Relaxed structures: R-3m KNdS2(0001) on F-43m GaAs(111)A

4 cells of KNdS2(0001) on 4 of GaAs(111)A, with [11-20] along [10-1]; the film is strained by −4.2% and −4.2% in the plane and +3.9% along its normal. The learned potential PET-MAD placed the film on the substrate, for up to three pairs of terminations. DFT then relaxed up to 6 Å on each side of the interface, with the rest of the substrate held and the rest of the film rigid, and the same atoms of each slab alone.

The interface (28 As, 28 Ga, 12 K, 12 Nd and 24 S atoms), relaxed in r2SCAN+rVV10:
104
Lattice="7.9899 0 0 3.9949 6.9194 0 0 0 60.48" pbc="T T F"
Ga 7.99 0.002 7.273
As 4 2.304 8.139
As 7.991 2.205 8.563
As 5.91 5.815 8.554
As 10.081 5.816 8.56
Ga 3.998 0.146 9.221
Ga 2.131 3.383 9.216
Ga 5.864 3.388 9.221
Ga 0.01 0 9.782
As 5.997 3.462 11.749
As 9.984 3.462 11.745
As 7.992 6.913 11.748
As 0.001 0.001 12.084
Ga 1.998 1.153 12.637
Ga 5.992 1.153 12.637
Ga 3.995 4.613 12.637
Ga 7.99 4.613 12.637
As 1.998 1.153 15.084
As 5.992 1.153 15.084
As 3.995 4.613 15.084
As 7.99 4.613 15.084
Ga 3.995 2.307 15.899
Ga 7.99 2.307 15.899
Ga 5.992 5.766 15.899
Ga 9.987 5.766 15.899
As 3.995 2.307 18.346
As 7.99 2.307 18.346
As 5.992 5.766 18.346
As 9.987 5.766 18.346
Ga 0 0 19.161
Ga 3.995 0 19.161
Ga 1.998 3.46 19.161
Ga 5.992 3.46 19.161
As 0 0 21.608
As 3.995 0 21.608
As 1.998 3.46 21.608
As 5.992 3.46 21.608
Ga 1.998 1.153 22.423
Ga 5.992 1.153 22.423
Ga 3.995 4.613 22.423
Ga 7.99 4.613 22.423
As 1.994 1.152 24.878
As 6.009 1.156 24.877
As 4.004 4.607 24.869
As 8.001 4.607 24.889
Ga 4 2.299 25.682
Ga 5.992 5.766 25.71
Ga 10.01 5.77 25.713
Ga 7.997 2.299 25.756
As 3.994 2.277 28.206
As 5.748 5.895 28.191
As 10.296 5.923 28.193
Ga 8.016 6.684 28.226
As 7.988 2.071 28.262
Ga 6.125 3.558 28.37
Ga 9.861 3.576 28.37
K 1.973 0.793 31.064
K 6.079 0.791 31.069
S 4.028 1.94 32.912
S 6.02 5.399 32.934
S 10.027 5.398 32.935
S 8.024 1.953 32.95
Nd 2.037 3.111 34.529
Nd 6.021 3.112 34.528
Nd 8.024 6.537 34.535
Nd 4.029 6.539 34.557
S 2.037 0.797 36.162
S 6.021 0.797 36.161
S 4.029 4.237 36.172
S 8.023 4.238 36.161
K 4.029 1.94 38.304
K 8.024 1.94 38.304
K 6.027 5.399 38.304
K 10.022 5.399 38.304
S 2.031 3.094 40.456
S 6.026 3.094 40.456
S 4.029 6.553 40.456
S 8.024 6.553 40.456
Nd 2.032 0.787 42.091
Nd 6.027 0.787 42.091
Nd 4.029 4.247 42.091
Nd 8.024 4.247 42.091
S 4.03 1.94 43.73
S 8.025 1.94 43.73
S 6.027 5.399 43.73
S 10.022 5.399 43.73
K 2.032 3.093 45.877
K 6.027 3.093 45.877
K 4.029 6.553 45.877
K 8.024 6.553 45.877
S 2.032 0.769 47.987
S 6.027 0.769 47.987
S 4.029 4.261 47.984
S 8.024 4.261 47.984
Nd 4.029 1.954 49.642
Nd 8.024 1.954 49.642
Nd 6.025 5.387 49.683
Nd 10.02 5.387 49.683
S 2.034 3.089 51.315
S 6.029 3.089 51.315
S 4.029 6.554 51.357
S 8.024 6.554 51.357
K 2.035 0.813 53.186
K 6.03 0.813 53.186

The strained slab of R-3m KNdS2(0001) alone (12 K, 12 Nd and 24 S atoms), relaxed in r2SCAN+rVV10:
48
Lattice="7.9899 0 0 3.9949 6.9194 0 0 0 35.84" pbc="T T F"
K 2.035 0.744 6.923
K 6.03 0.744 6.923
S 4.033 1.922 8.731
S 8.027 1.922 8.731
S 6.031 5.386 8.767
S 10.026 5.386 8.767
Nd 2.034 3.094 10.347
Nd 6.029 3.094 10.347
Nd 4.032 6.521 10.385
Nd 8.027 6.521 10.385
S 2.034 0.787 11.984
S 6.029 0.787 11.984
S 4.031 4.214 11.979
S 8.026 4.214 11.979
K 4.031 1.924 14.134
K 8.026 1.924 14.134
K 6.029 5.384 14.134
K 10.024 5.384 14.134
S 2.033 3.078 16.285
S 6.028 3.078 16.285
S 4.031 6.538 16.285
S 8.026 6.538 16.285
Nd 2.034 0.772 17.921
Nd 6.029 0.772 17.921
Nd 4.031 4.232 17.921
Nd 8.026 4.232 17.921
S 4.032 1.924 19.559
S 8.027 1.924 19.559
S 6.029 5.384 19.559
S 10.024 5.384 19.559
K 2.034 3.078 21.706
K 6.029 3.078 21.706
K 4.031 6.537 21.706
K 8.026 6.537 21.706
S 2.034 0.754 23.816
S 6.029 0.754 23.816
S 4.031 4.246 23.813
S 8.026 4.246 23.813
Nd 4.031 1.938 25.472
Nd 8.026 1.938 25.472
Nd 6.027 5.372 25.513
Nd 10.022 5.372 25.513
S 2.036 3.074 27.145
S 6.031 3.074 27.145
S 4.032 6.539 27.186
S 8.026 6.539 27.186
K 2.037 0.797 29.016
K 6.032 0.797 29.016

The interface (28 As, 28 Ga, 12 K, 12 Nd and 24 S atoms), relaxed in r2SCAN+rVV10:
104
Lattice="7.9899 0 0 3.9949 6.9194 0 0 0 60.48" pbc="T T F"
As 4.051 2.331 7.568
As 7.944 2.33 7.57
As 5.997 5.704 7.565
Ga 5.997 3.459 8.645
Ga 0.418 0.232 8.666
Ga 3.59 0.231 8.663
Ga 2.004 2.982 8.663
As 5.994 3.458 11.098
As 9.989 3.481 11.073
As 8.008 6.909 11.076
As 11.969 6.908 11.076
Ga 1.998 1.155 11.9
Ga 5.993 1.17 11.897
Ga 4.011 4.605 11.897
Ga 7.975 4.605 11.897
As 1.998 1.153 14.354
As 5.992 1.153 14.354
As 3.995 4.613 14.354
As 7.99 4.613 14.354
Ga 3.995 2.307 15.17
Ga 7.99 2.307 15.17
Ga 5.992 5.766 15.17
Ga 9.987 5.766 15.17
As 3.995 2.307 17.616
As 7.99 2.307 17.616
As 5.992 5.766 17.616
As 9.987 5.766 17.616
Ga 0 0 18.432
Ga 3.995 0 18.432
Ga 1.998 3.46 18.432
Ga 5.992 3.46 18.432
As 0 0 20.878
As 3.995 0 20.878
As 1.998 3.46 20.878
As 5.992 3.46 20.878
Ga 1.998 1.153 21.694
Ga 5.992 1.153 21.694
Ga 3.995 4.613 21.694
Ga 7.99 4.613 21.694
As 1.998 1.153 24.14
As 5.992 1.153 24.14
As 3.995 4.613 24.14
As 7.99 4.613 24.14
Ga 7.992 2.304 24.715
Ga 3.995 2.328 25.017
Ga 5.979 5.756 25.039
Ga 10.004 5.752 25.044
As 7.98 2.396 27.036
As 4.015 2.405 27.537
As 5.933 5.713 27.595
As 10.069 5.709 27.616
Ga 4.008 0.03 27.675
Ga 8.022 0.333 28.281
Ga 6.23 3.241 28.522
Ga 9.77 3.189 28.47
As 8.025 1.983 30.289
K 4.067 4.952 30.681
K 8.063 5.371 30.752
S 8.088 0.66 32.536
S 4.083 0.731 32.695
S 6.093 4.154 32.719
S 10.054 4.153 32.714
Nd 4.082 3.002 34.293
Nd 8.077 2.999 34.279
Nd 6.104 6.477 34.275
Nd 10.054 6.478 34.269
S 2.075 1.852 35.906
S 6.092 1.851 35.904
S 4.083 5.344 35.887
S 8.081 5.309 35.882
K 4.082 0.705 38.039
K 8.077 0.705 38.039
K 6.08 4.164 38.039
K 10.075 4.164 38.039
S 4.082 3.01 40.191
S 8.077 3.01 40.191
S 6.079 6.47 40.191
S 10.074 6.47 40.191
Nd 2.085 1.857 41.827
Nd 6.08 1.857 41.827
Nd 4.082 5.317 41.827
Nd 8.077 5.317 41.827
S 4.083 0.705 43.465
S 8.078 0.705 43.465
S 6.08 4.164 43.465
S 10.075 4.164 43.465
K 4.082 3.011 45.612
K 8.077 3.011 45.612
K 6.08 6.471 45.612
K 10.075 6.471 45.612
S 2.084 1.843 47.719
S 6.079 1.843 47.719
S 4.083 5.335 47.722
S 8.078 5.335 47.722
Nd 4.081 0.717 49.419
Nd 8.076 0.717 49.419
Nd 6.08 4.15 49.378
Nd 10.075 4.15 49.378
S 4.085 3.014 51.05
S 8.08 3.014 51.05
S 6.08 6.469 51.092
S 10.075 6.469 51.092
K 4.085 5.291 52.921
K 8.08 5.291 52.921
